Relaxed structures: amorphous SiO2/HfO2 with an oxide layer of 50% Al and 50% Te

Each slab has the added oxide between SiO2 below and HfO2 above. Learned potentials melted, quenched and relaxed it. DFT then relaxed only its middle, for up to 12 steps.

A slab (Al4Hf24O110Si24Te4), relaxed in r2SCAN:
166
Lattice="10.5 0 0 0 10.5 0 0 0 29" pbc="T T F"
O 8.543 4.627 5.133
O 1.223 1.496 5.164
O 0.797 4.043 5.157
O 10.306 6.548 5.155
O 3.434 2.932 5.449
O 5.775 4.204 5.394
O 0.224 9.252 5.493
Si 10.056 5 5.638
Si 1.808 2.898 5.773
Si 1.114 0.074 5.946
Si 7.151 4.893 5.957
O 6.842 6.506 5.989
O 2.092 7.518 5.985
Si 0.482 7.724 6.037
O 2.669 10.062 5.999
O 4.549 8.046 6.295
Si 4.738 3.371 6.351
Si 3.081 8.616 6.633
Si 5.918 7.465 6.926
O 5.706 2.26 7.122
O 0.391 0.531 7.314
O 10.038 4.964 7.269
O 1.788 3.089 7.411
O 7.397 4.171 7.404
O 6.677 8.809 7.408
O 8.363 1.619 7.499
O 4.088 4.281 7.547
O 0.072 7.45 7.613
Si 7.131 2.637 7.888
Si 9.507 0.617 8.121
O 5.611 6.534 8.219
O 2.691 8.867 8.198
O 8.942 9.605 8.226
Si 2.647 4.184 8.283
O 1.87 5.605 8.273
Si 0.286 5.98 8.293
Si 7.537 9.067 8.754
O 6.976 2.549 9.482
Si 6.45 6.418 9.611
O 7.537 7.639 9.576
O 9.839 1.07 9.678
O 2.73 3.765 9.812
O 10.067 6.058 9.759
Si 2.401 8.977 9.75
O 6.98 10.17 9.782
O 7.228 5.052 9.925
O 0.865 8.875 10.137
O 3.007 7.587 10.407
O 3.015 10.379 10.351
Si 6.67 3.675 10.59
O 5.017 8.864 10.809
O 5.104 3.721 10.882
O 5.41 6.403 10.855
Si 6.143 9.941 11.137
Si 3.544 3.611 11.179
Si 9.953 1.021 11.305
Si 9.997 6.44 11.332
Si 4.337 7.501 11.292
O 5.343 0.797 11.447
Si 3.705 0.641 11.613
O 3.153 2.154 11.741
O 9.945 2.59 11.79
O 0.971 6.75 11.823
O 9.408 8.067 11.891
Al 0.645 8.914 11.858
O 0.641 0.186 12.006
O 8.69 0.183 11.997
O 7.448 3.396 11.964
O 9.316 5.23 12.143
O 3.056 4.659 12.325
O 6.861 9.107 12.354
Si 8.946 3.661 12.511
Si 8.425 9.235 12.72
O 3.876 7.254 12.833
O 3.521 10.422 13.009
Al 2.159 6.885 13.074
O 1.55 8.561 13.382
Te 2.254 3.793 14.028
O 9.007 3.442 14.093
O 1.673 5.632 14.224
Al 2.436 9.87 14.189
O 8.635 9.035 14.286
O 1.468 0.607 15.039
Te 5.21 7.88 14.969
O 3.676 4.045 15.193
O 6.011 6.027 15.274
O 0.897 3.673 15.543
O 9.089 6.214 15.55
O 3.549 9.254 15.464
O 8.503 0.895 15.739
Hf 9.583 2.52 15.802
O 3.887 6.866 15.906
Hf 0.401 5.733 16.013
O 1.263 7.462 16.134
Al 4.592 5.171 16.223
Hf 8.373 9.58 16.258
Hf 7.6 5.261 16.407
O 6.336 8.599 16.422
Te 1.996 1.259 16.752
O 5.884 3.984 16.832
O 8.639 3.679 16.952
Hf 2.673 8.281 17.136
O 0.303 1.719 17.31
O 9.831 9.255 17.476
O 1.789 10.084 17.619
O 0.476 5.334 17.898
O 4.007 5.192 17.981
O 7.503 6.343 17.991
O 7.403 10.226 18.094
O 4.42 10.242 18.176
O 4.17 7.72 18.372
Hf 5.822 8.919 18.502
Hf 5.084 3.538 18.609
O 3.426 2.424 18.845
O 1.572 7.769 18.941
Hf 0.324 9.359 19.18
O 5.917 1.987 19.534
Te 7.656 0.921 19.687
Hf 0.625 6.063 19.68
Hf 4.229 6.267 19.745
Hf 3.956 0.788 19.766
O 9.65 7.665 19.761
Hf 7.989 6.598 19.886
O 6.087 7.5 19.958
O 5.646 4.825 20.1
O 9.318 5.112 20.249
O 6.125 10.18 20.24
O 9.25 10.236 20.219
O 2.289 10.25 20.227
O 2.446 5.338 20.256
O 0.615 0.958 21.895
O 4.122 0.954 21.89
O 7.627 0.955 21.89
O 0.625 6.21 21.904
O 4.131 6.209 21.895
O 7.626 6.207 21.899
O 0.622 3.684 22.093
O 4.126 3.681 22.08
O 7.625 3.68 22.089
O 0.62 8.929 22.096
O 4.121 8.929 22.089
O 7.625 8.927 22.091
Hf 2.376 4.8 22.379
Hf 5.875 4.798 22.377
Hf 9.373 4.799 22.385
Hf 2.371 10.046 22.378
Hf 5.874 10.043 22.372
Hf 9.371 10.047 22.379
Hf 0.621 2.211 23.479
Hf 4.123 2.211 23.471
Hf 7.622 2.207 23.476
Hf 0.623 7.463 23.489
Hf 4.124 7.46 23.482
Hf 7.623 7.459 23.485
O 2.371 0.919 23.846
O 5.874 0.915 23.841
O 9.369 0.916 23.852
O 2.376 3.36 23.901
O 5.87 3.357 23.902
O 9.371 3.358 23.909
O 2.381 6.168 23.854
O 5.874 6.165 23.855
O 9.372 6.167 23.861
O 2.372 8.611 23.909
O 5.873 8.609 23.905
O 9.371 8.61 23.913

A slab (Al4Hf24O110Si24Te4), relaxed in r2SCAN:
166
Lattice="10.5 0 0 0 10.5 0 0 0 29" pbc="T T F"
O 5.078 5.465 5.134
O 4.267 8.167 5.08
O 4.216 2.88 5.208
O 3.462 0.288 5.323
O 9.48 2.924 5.52
O 1.594 2.156 5.602
O 6.843 3.628 5.573
O 1.657 8.867 5.719
Si 5.261 3.991 5.834
Si 5.203 6.975 5.759
Si 3.259 9.254 5.83
Si 3.172 1.799 5.879
O 6.788 7.422 5.862
O 10.28 0.239 5.955
O 8.656 5.58 6.043
Si 8.335 3.964 6.147
O 9.494 8.159 6.091
Si 0.085 1.847 6.152
Si 0.212 9.227 6.443
Si 8.275 7.118 6.523
O 4.516 6.729 7.199
O 4.916 3.97 7.446
O 3.715 9.208 7.401
O 3.427 1.845 7.49
O 8.313 3.641 7.728
O 0.013 2.103 7.753
O 8.092 7.309 8.144
O 0.502 9.185 8.061
Si 3.869 7.798 8.199
Si 4.4 2.756 8.419
Si 9.313 2.744 8.621
O 2.362 7.375 8.627
O 5.733 1.923 8.814
O 10.362 6.579 8.864
Si 0.894 7.838 9.071
O 8.359 1.573 9.263
Si 8.819 6.692 9.438
O 4.84 8.307 9.473
O 3.593 3.359 9.664
O 10.002 3.615 9.767
Si 6.859 1.642 9.896
O 7.969 5.417 9.963
O 6.317 0.165 10.352
O 9.017 7.812 10.58
Si 5.545 9.231 10.647
O 1.115 7.817 10.737
O 6.922 3.006 10.85
O 5.51 5.275 10.987
Si 3.127 2.809 11.109
Si 7.041 4.646 11.079
O 1.534 2.679 11.156
Si 0.22 3.618 11.198
O 3.801 1.401 11.379
O 0.656 5.172 11.428
O 6.742 8.418 11.38
O 8.779 10.33 11.44
Si 8.298 8.803 11.629
O 3.082 6.34 11.688
Si 1.457 6.568 11.738
O 4.465 9.518 11.821
Si 4.293 5.319 12.036
O 9.746 2.824 12.247
O 3.606 3.87 12.231
Al 9.309 1.07 12.477
O 7.631 5.014 12.504
Si 4.235 0.421 12.601
O 8.772 8.421 13.142
O 5.591 1.071 13.239
O 1.026 6.848 13.307
O 4.949 5.642 13.531
O 0.134 0.799 13.602
O 3.099 0.289 13.695
O 8.177 1.483 13.81
Al 7.555 5.587 14.117
Si 6.754 0.874 14.35
O 0.45 4.384 14.277
Si 0.221 5.953 14.418
Al 1.612 0.488 14.493
O 6.833 9.753 14.504
Hf 10.091 2.62 14.609
O 9.161 6.261 14.556
O 6.801 7.125 14.643
Te 8.095 8.405 14.932
Te 3.826 5.631 15.077
O 3.5 7.492 15.102
O 7.314 4.258 15.17
O 1.479 2.079 15.312
O 1.354 9.71 15.624
O 4.22 3.389 15.671
O 6.387 1.479 15.795
O 0.8 6.426 15.908
Hf 6.118 3.361 16.348
Hf 1.995 8.07 16.288
O 9.379 2.529 16.353
O 5.122 5.749 16.452
Hf 2.612 2.935 16.782
O 7.142 9.14 17.469
O 0.986 3.938 17.662
O 3.095 1.469 17.877
Hf 10.279 6.029 17.872
O 8.709 7.191 17.938
O 3.222 7.717 17.905
O 0.776 7.967 17.942
O 0.614 0.828 18.029
Te 5.473 9.809 17.959
O 3.376 4.521 18.112
Hf 9.837 2.603 18.312
O 6.393 3.549 18.259
O 9.028 4.472 18.333
Te 9.873 9.865 18.342
Hf 4.498 6.208 18.444
O 8.653 0.895 18.452
O 5.448 8.249 19.085
O 5.979 0.541 19.264
O 6.211 5.991 19.395
Hf 7.48 7.709 19.448
O 0.86 6.014 19.533
Hf 2.109 0.974 19.622
Hf 2.026 4.253 19.67
Hf 7.495 4.433 19.657
Hf 1.986 7.958 19.653
O 0.727 2.64 19.845
Al 7.583 0.838 19.921
O 0.565 9.641 19.86
O 3.115 9.662 20.035
O 8.329 2.555 20.13
O 3.321 6.212 20.12
O 8.351 9.575 20.067
O 3.234 2.634 20.208
O 8.554 6.15 20.234
O 2.08 0.876 21.78
O 7.33 0.873 21.781
O 2.08 4.374 21.782
O 7.327 4.375 21.782
O 2.08 7.875 21.78
O 7.33 7.871 21.78
O 4.607 0.875 21.981
O 9.86 0.872 21.98
O 4.607 4.378 21.98
O 9.857 4.369 21.981
O 4.609 7.875 21.979
O 9.858 7.872 21.978
Hf 3.497 2.626 22.265
Hf 8.747 2.62 22.266
Hf 3.496 6.127 22.265
Hf 8.747 6.121 22.265
Hf 3.497 9.624 22.265
Hf 8.748 9.623 22.265
Hf 0.836 0.87 23.368
Hf 6.082 0.873 23.368
Hf 0.833 4.37 23.368
Hf 6.082 4.375 23.369
Hf 0.832 7.871 23.367
Hf 6.085 7.873 23.367
O 2.131 2.622 23.738
O 7.378 2.622 23.737
O 2.131 6.125 23.739
O 7.381 6.126 23.74
O 2.131 9.622 23.738
O 7.38 9.626 23.737
O 4.937 2.627 23.793
O 10.19 2.62 23.793
O 4.94 6.127 23.792
O 10.191 6.121 23.79
O 4.939 9.623 23.792
O 10.19 9.621 23.792

A slab (Al4Hf24O110Si24Te4), relaxed in r2SCAN:
166
Lattice="10.5 0 0 0 10.5 0 0 0 29" pbc="T T F"
O 6.141 0.869 5.147
O 5.346 5.989 5.325
O 4.824 8.987 5.267
O 8.602 1.873 5.433
O 6.362 3.542 5.373
O 3.577 0.885 5.767
Si 7.016 2.098 5.773
Si 4.957 0.007 5.875
O 0.947 1.643 5.907
O 10.083 3.88 5.896
Si 5.143 7.518 5.935
O 1.465 5.712 6.001
O 9.335 6.486 5.957
Si 9.977 2.309 6.242
Si 5.979 4.816 6.303
O 6.708 7.78 6.415
Si 10.425 5.354 6.453
Si 2.174 0.802 6.587
O 1.809 9.721 6.559
Si 7.979 6.825 6.833
O 3.753 7.246 6.798
O 7.331 5.355 7.022
Si 2.366 6.455 7.152
O 6.782 2.084 7.386
O 5.356 10.391 7.472
O 5.014 4.557 7.583
O 1.222 7.476 7.697
O 9.706 1.882 7.789
Si 1.21 9.049 7.907
O 10.347 5.186 8.068
Si 6.513 0.741 8.243
O 2.41 1.189 8.184
O 8.545 7.534 8.153
O 10.334 9.829 8.182
O 2.702 5.34 8.279
O 7.905 10.429 8.262
Si 9.359 0.531 8.623
Si 4.13 4.897 8.9
O 2.295 9.346 9.131
Si 2.486 0.401 9.602
O 6.053 1.383 9.654
O 4.17 3.505 9.741
Si 10.305 5.198 9.674
O 4.628 6.183 9.737
Si 8.484 7.371 9.76
O 8.899 5.858 10.1
O 9.15 0.713 10.223
Si 4.848 2.168 10.441
O 10.39 3.75 10.416
O 0.896 6.169 10.406
O 9.379 8.546 10.443
O 1.209 0.666 10.541
O 3.732 0.969 10.453
O 7.065 7.5 10.499
Si 8.964 9.927 11.208
Si 4.493 6.62 11.282
O 5.013 8.147 11.622
O 7.422 9.748 11.74
O 2.989 6.673 11.828
Si 6.624 8.317 11.829
O 5.368 2.629 11.887
Si 1.506 6.103 11.908
Si 0.191 3.6 12.014
Si 0.857 0.617 12.118
O 5.307 5.515 12.145
O 1.477 4.534 12.35
O 10.027 10.19 12.392
O 0.477 2.129 12.512
O 9.401 4.151 12.864
O 2.064 0.124 12.999
Al 5.931 3.841 13.018
O 0.712 6.924 13.05
O 6.91 7.792 13.347
O 7.08 5.18 13.715
O 7.239 2.695 13.875
Te 5.651 6.371 14.18
Te 5.431 0.395 14.305
O 4.813 4.356 14.379
Al 2.391 9.989 14.544
Te 8.631 3.755 14.561
O 4.112 9.607 14.597
O 4.319 1.812 14.72
Si 0.897 7.176 14.652
O 1.525 8.587 14.968
O 9.921 2.392 15.063
O 9.839 7.088 15.273
O 1.772 6.02 15.38
Al 3.988 3.316 15.513
O 1.956 0.704 15.802
Al 0.937 2.229 15.89
O 2.269 3.404 15.931
Te 8.558 8.4 15.873
O 6.159 0.18 15.992
O 6.339 6.413 16.015
O 9.814 9.677 16.381
O 4.379 4.142 17.089
Hf 2.226 5.249 17.138
O 0.372 4.208 17.443
O 8.432 7.292 17.469
O 0.547 1.672 17.598
O 4.252 1.622 17.684
O 7.687 4.572 17.724
Hf 5.769 5.501 17.707
O 7.633 9.618 17.707
Hf 2.486 0.465 17.766
O 3.937 6.548 17.775
O 7.733 1.609 17.865
O 0.777 6.631 17.87
Hf 5.915 0.31 18.03
O 3.935 9.579 17.97
Hf 9.393 0.293 18.09
Hf 9.481 5.516 18.065
O 1.127 9.721 18.436
O 2.432 4.119 19.024
Hf 0.648 2.998 19.197
Hf 4.139 2.977 19.165
Hf 7.627 3.062 19.228
Hf 4.249 7.995 19.157
Hf 7.684 8.264 19.238
O 5.8 4.112 19.318
Hf 0.612 8.044 19.272
O 6.042 6.806 19.388
O 5.93 9.324 19.469
O 9.38 9.353 19.502
O 2.4 1.587 19.599
O 9.443 4.135 19.552
O 5.913 1.614 19.695
O 9.528 1.614 19.716
O 9.367 6.8 19.717
O 2.443 7.337 19.798
O 4.176 2.789 21.349
O 7.684 2.786 21.348
O 0.681 8.036 21.346
O 4.176 8.038 21.346
O 7.684 8.037 21.344
O 0.682 2.787 21.351
O 0.685 0.26 21.541
O 4.184 0.264 21.54
O 7.685 0.261 21.542
O 0.687 5.508 21.542
O 4.184 5.512 21.541
O 7.686 5.51 21.536
Hf 2.434 1.381 21.834
Hf 5.935 1.378 21.832
Hf 9.436 1.378 21.834
Hf 2.434 6.629 21.832
Hf 5.936 6.628 21.827
Hf 9.437 6.627 21.829
Hf 0.685 4.043 22.935
Hf 4.184 4.046 22.932
Hf 7.686 4.044 22.929
Hf 0.684 9.291 22.931
Hf 4.183 9.295 22.93
Hf 7.685 9.291 22.929
O 2.433 2.753 23.306
O 5.933 2.754 23.3
O 9.435 2.751 23.304
O 2.432 8.003 23.302
O 5.934 8.002 23.295
O 9.434 7.999 23.298
O 2.437 5.195 23.362
O 5.937 5.194 23.356
O 9.434 5.194 23.358
O 2.435 10.444 23.36
O 5.934 10.442 23.359
O 9.435 10.441 23.36

A slab (Al4Hf24O110Si24Te4), relaxed in r2SCAN:
166
Lattice="10.5 0 0 0 10.5 0 0 0 29" pbc="T T F"
O 1.266 4.502 5.124
O 0.423 7.21 5.232
O 9.204 5.132 5.301
O 2.024 1.841 5.449
O 6.231 4.824 5.489
O 1.295 9.807 5.517
O 7.524 7.031 5.557
O 6.347 9.361 5.638
Si 0.225 5.643 5.688
O 9.134 9.117 5.672
O 3.734 3.728 5.833
Si 7.704 5.474 5.895
Si 2.143 3.384 5.953
Si 0.193 8.676 5.957
O 3.873 10.435 6.041
Si 7.675 8.526 6.119
Si 2.305 0.413 6.183
Si 4.957 4.532 6.517
Si 5.14 9.681 6.714
O 4.251 5.845 7.155
O 0.579 5.734 7.282
O 7.866 5.01 7.444
O 1.551 3.405 7.494
O 4.654 8.32 7.453
O 0.396 8.59 7.549
O 5.615 3.677 7.734
O 7.579 8.41 7.744
O 2.048 0.667 7.766
O 5.914 10.472 7.915
O 7.849 2.363 8.183
Si 4.088 7.032 8.243
Si 7.139 3.821 8.263
Si 1.022 4.642 8.406
O 2.556 7.418 8.593
Si 7.001 9.549 8.739
Si 1.189 8.236 8.897
O 8.265 0.002 9.17
Si 2.299 0.213 9.3
O 2.415 4.858 9.276
Si 8.514 1.568 9.519
O 10.324 4.719 9.505
O 4.918 6.622 9.528
O 3.741 10.001 9.484
O 1.262 9.577 9.74
O 10.088 1.945 9.828
O 6.972 4.371 9.776
O 0.33 7.258 9.846
O 6.209 9.12 10.08
O 2.031 1.329 10.405
Si 10.132 6.005 10.565
O 8.532 6.343 10.613
Si 2.853 4.262 10.721
Si 4.763 9.598 10.672
O 3.944 3.054 10.758
O 7.797 1.869 10.939
Si 0.748 2.145 10.98
Si 7.375 5.306 11.026
Si 4.676 6.64 11.121
O 1.478 3.575 11.265
O 4.87 0.479 11.501
O 3.499 5.573 11.509
O 4.327 8.22 11.502
O 6.119 6.137 11.674
Si 4.51 2.033 11.907
O 0.184 5.727 12.027
O 7.976 4.281 12.126
Si 7.466 2.75 12.272
O 5.861 2.775 12.336
O 0.183 1.664 12.432
O 3.527 1.944 13.213
Te 7.23 8.603 13.222
Al 0.573 5.268 13.649
O 8.732 7.416 13.588
O 8.034 2.18 13.658
O 1.326 3.707 14.012
Te 1.076 1.899 14.203
O 1.786 6.387 14.246
O 6.029 7.761 14.284
O 5.496 0.793 14.374
O 7.917 9.889 14.401
Al 7.183 0.956 14.633
Si 4.338 1.857 14.715
O 9.549 5.052 14.658
Te 3.191 7.415 14.872
O 4.769 3.356 15.015
Te 8.609 6.615 15.367
O 10.221 2.085 15.503
O 7.1 4.659 15.663
O 4.22 6.047 15.678
O 3.33 1.343 15.861
Hf 8.637 3.412 15.945
Al 5.367 4.662 15.907
O 10.265 7.21 16.016
O 7.386 1.789 16.121
O 2.653 7.813 16.615
O 9.241 4.914 17.424
O 5.077 4.932 17.646
O 1.73 0.08 17.817
O 1.734 2.609 17.786
O 8.886 2.55 17.821
O 5.386 10.435 17.803
O 8.868 0.013 17.882
Hf 3.497 1.39 17.945
O 5.281 2.409 17.855
O 1.827 5.526 17.891
Hf 0.015 6.52 17.936
Hf 3.733 6.506 17.944
Hf 7.01 1.298 18.121
O 5.562 7.484 18.065
Hf 0.085 1.361 18.19
O 8.582 7.418 18.159
Al 7.042 6.896 18.794
O 0.285 8.166 19.079
O 3.421 8.108 19.221
Hf 5.271 3.849 19.342
Hf 1.815 4.008 19.303
Hf 8.854 3.987 19.332
Hf 5.294 9.197 19.329
Hf 8.832 9.183 19.348
Hf 1.873 9.374 19.38
O 3.495 2.837 19.528
O 7.101 2.859 19.519
O 0.064 2.84 19.64
O 7.099 5.388 19.676
O 0.073 0.131 19.837
O 3.584 0.143 19.751
O 7.087 0.142 19.808
O 3.644 5.389 19.755
O 10.458 5.412 19.753
O 7.051 8.22 19.924
O 1.822 4.261 21.45
O 8.822 4.256 21.45
O 1.817 9.507 21.449
O 5.325 4.252 21.453
O 5.323 9.503 21.455
O 8.813 9.506 21.453
O 1.82 6.783 21.635
O 5.319 6.777 21.643
O 8.817 6.781 21.639
O 1.822 1.531 21.651
O 5.322 1.528 21.658
O 8.82 1.531 21.653
Hf 0.069 0.417 21.939
Hf 3.57 0.417 21.945
Hf 7.071 0.414 21.946
Hf 0.069 5.666 21.927
Hf 3.568 5.664 21.933
Hf 7.069 5.662 21.933
Hf 1.822 3.003 23.035
Hf 5.324 2.999 23.04
Hf 8.824 3.002 23.037
Hf 1.818 8.247 23.029
Hf 5.32 8.244 23.033
Hf 8.818 8.245 23.032
O 0.071 4.292 23.401
O 3.569 4.29 23.405
O 7.074 4.289 23.408
O 0.065 9.536 23.404
O 3.565 9.535 23.407
O 7.068 9.533 23.413
O 7.073 1.849 23.474
O 0.073 1.851 23.466
O 3.571 1.851 23.472
O 0.07 7.096 23.455
O 3.567 7.095 23.459
O 7.069 7.093 23.46

A slab (Al4Hf24O110Si24Te4), relaxed in r2SCAN:
166
Lattice="10.5 0 0 0 10.5 0 0 0 30" pbc="T T F"
O 4.432 2.27 5.496
O 1.666 3.479 5.613
O 6.175 0.134 5.781
O 9.395 3.806 5.84
O 7.003 2.709 5.914
Si 5.783 1.675 6.223
Si 3.135 2.977 6.229
O 8.606 9.774 6.165
O 6.801 7.912 6.438
O 7.207 5.324 6.456
O 0.163 8.031 6.488
Si 0.353 3.848 6.564
Si 7.929 3.869 6.566
Si 7.053 9.508 6.607
O 0.58 0.2 6.721
O 3.737 4.37 6.794
O 2.503 6.864 6.941
Si 10.016 9.482 6.904
O 2.725 1.775 7.234
O 0.433 5.36 7.181
Si 6.63 6.561 7.343
Si 0.928 6.899 7.394
Si 3.577 5.791 7.54
O 5.041 6.431 7.631
Si 1.262 1.297 7.724
O 0.365 2.667 7.711
O 5.627 1.62 7.857
O 8.175 3.65 8.153
O 6.676 9.743 8.18
O 9.646 9.429 8.472
O 7.392 6.573 8.787
Si 6.426 0.661 8.915
O 0.65 7.372 8.949
O 2.892 5.455 8.971
O 1.536 0.612 9.153
O 7.923 1.244 9.178
Si 8.137 2.804 9.511
Si 10.253 8.498 9.668
O 5.566 0.476 10.268
O 5.052 5.031 10.253
Si 7.825 6.815 10.329
O 6.83 3.144 10.422
O 9.427 3.07 10.398
Si 3.582 5.747 10.422
O 8.984 7.943 10.463
Si 1.627 0.09 10.656
O 0.855 9.17 10.66
O 8.451 5.439 10.821
O 3.935 7.262 10.87
O 3.157 0.08 11.186
O 6.583 7.303 11.226
Te 5.234 3.469 11.31
Si 9.38 4.3 11.477
Si 4.728 0.098 11.606
O 0.404 4.774 11.582
O 2.92 4.943 11.665
O 0.792 0.95 11.766
Si 5.165 7.587 11.938
O 5.095 9.181 12.231
O 5.103 1.262 12.723
Si 1.607 4.758 12.666
O 8.71 3.816 12.82
O 5.94 4.295 12.777
O 9.59 9.543 12.88
O 4.979 6.782 13.312
O 1.767 3.346 13.449
Te 0.528 0.094 13.467
O 1.383 5.909 13.732
O 9.409 6.896 13.725
Si 9.126 8.43 14.044
O 10.11 1.568 14.095
O 7.545 8.836 14.251
Al 8.388 3.563 14.456
O 7.345 2.117 14.611
Hf 5.432 5.319 14.581
Te 5.554 1.625 14.696
Al 0.712 2.853 14.725
O 4.775 3.277 14.854
Al 0.004 5.982 14.858
O 10.004 4.111 15.114
O 10.097 8.876 15.301
O 7.347 4.708 15.416
O 6.566 6.958 15.722
Si 6.79 8.614 15.678
O 5.359 9.328 15.857
O 1.407 1.926 16.02
O 4.37 5.59 16.16
O 9.161 6.546 16.239
O 1.172 6.073 16.294
Si 7.677 5.968 16.462
O 2.31 10.005 16.599
O 7.81 9.001 16.837
Si 1.254 0.677 17.011
O 4.487 1.178 17.309
Hf 9.686 8.448 17.317
O 10.249 0.169 17.403
Hf 4.095 9.68 17.375
O 2.635 4.004 17.759
Te 0.783 5.096 17.827
O 7.359 5.771 18.012
Hf 4.001 5.592 18.069
O 4.448 7.756 18.187
O 1.704 1.261 18.534
Hf 3.493 2.344 18.496
O 10.213 6.594 18.549
O 4.946 3.78 18.735
O 0.862 8.937 18.683
O 2.094 6.115 18.888
O 8.526 8.206 19.082
O 9.224 4.131 19.428
O 4.217 10.041 19.436
Hf 0.063 0.347 19.598
O 8.567 0.616 19.592
Hf 8.398 6 19.8
O 4.771 5.914 19.965
Hf 1.107 7.625 20.092
Hf 4.92 8.032 20.142
Hf 8.418 2.635 20.364
O 3.886 2.063 20.511
Al 5.138 0.602 20.628
O 7.113 4.399 20.642
Hf 5.241 4.099 20.708
Hf 8.187 9.199 20.701
O 6.247 9.688 20.672
O 6.895 7.264 20.846
O 6.446 1.92 20.859
O 10.246 1.965 20.88
O 3.059 7.733 20.866
O 10.276 9.414 20.897
O 9.989 6.813 20.954
O 1.426 0.405 22.505
O 4.928 0.409 22.505
O 8.434 0.405 22.506
O 1.425 5.655 22.506
O 4.924 5.657 22.504
O 8.434 5.656 22.506
O 1.426 2.933 22.701
O 4.922 2.936 22.698
O 8.423 2.933 22.703
O 1.422 8.183 22.705
O 4.922 8.185 22.701
O 8.42 8.182 22.704
Hf 3.174 1.821 22.988
Hf 6.672 1.823 22.99
Hf 10.174 1.82 22.989
Hf 3.171 7.072 22.99
Hf 6.67 7.072 22.991
Hf 10.172 7.07 22.991
Hf 1.425 4.407 24.09
Hf 4.923 4.407 24.089
Hf 8.426 4.407 24.09
Hf 1.423 9.657 24.091
Hf 4.923 9.658 24.09
Hf 8.423 9.656 24.09
O 3.173 0.452 24.461
O 6.675 0.452 24.46
O 10.175 0.45 24.463
O 3.175 3.261 24.515
O 6.671 3.262 24.514
O 10.175 3.26 24.512
O 3.173 5.703 24.463
O 6.674 5.701 24.46
O 10.176 5.701 24.465
O 3.174 8.512 24.516
O 6.669 8.511 24.518
O 10.171 8.51 24.515
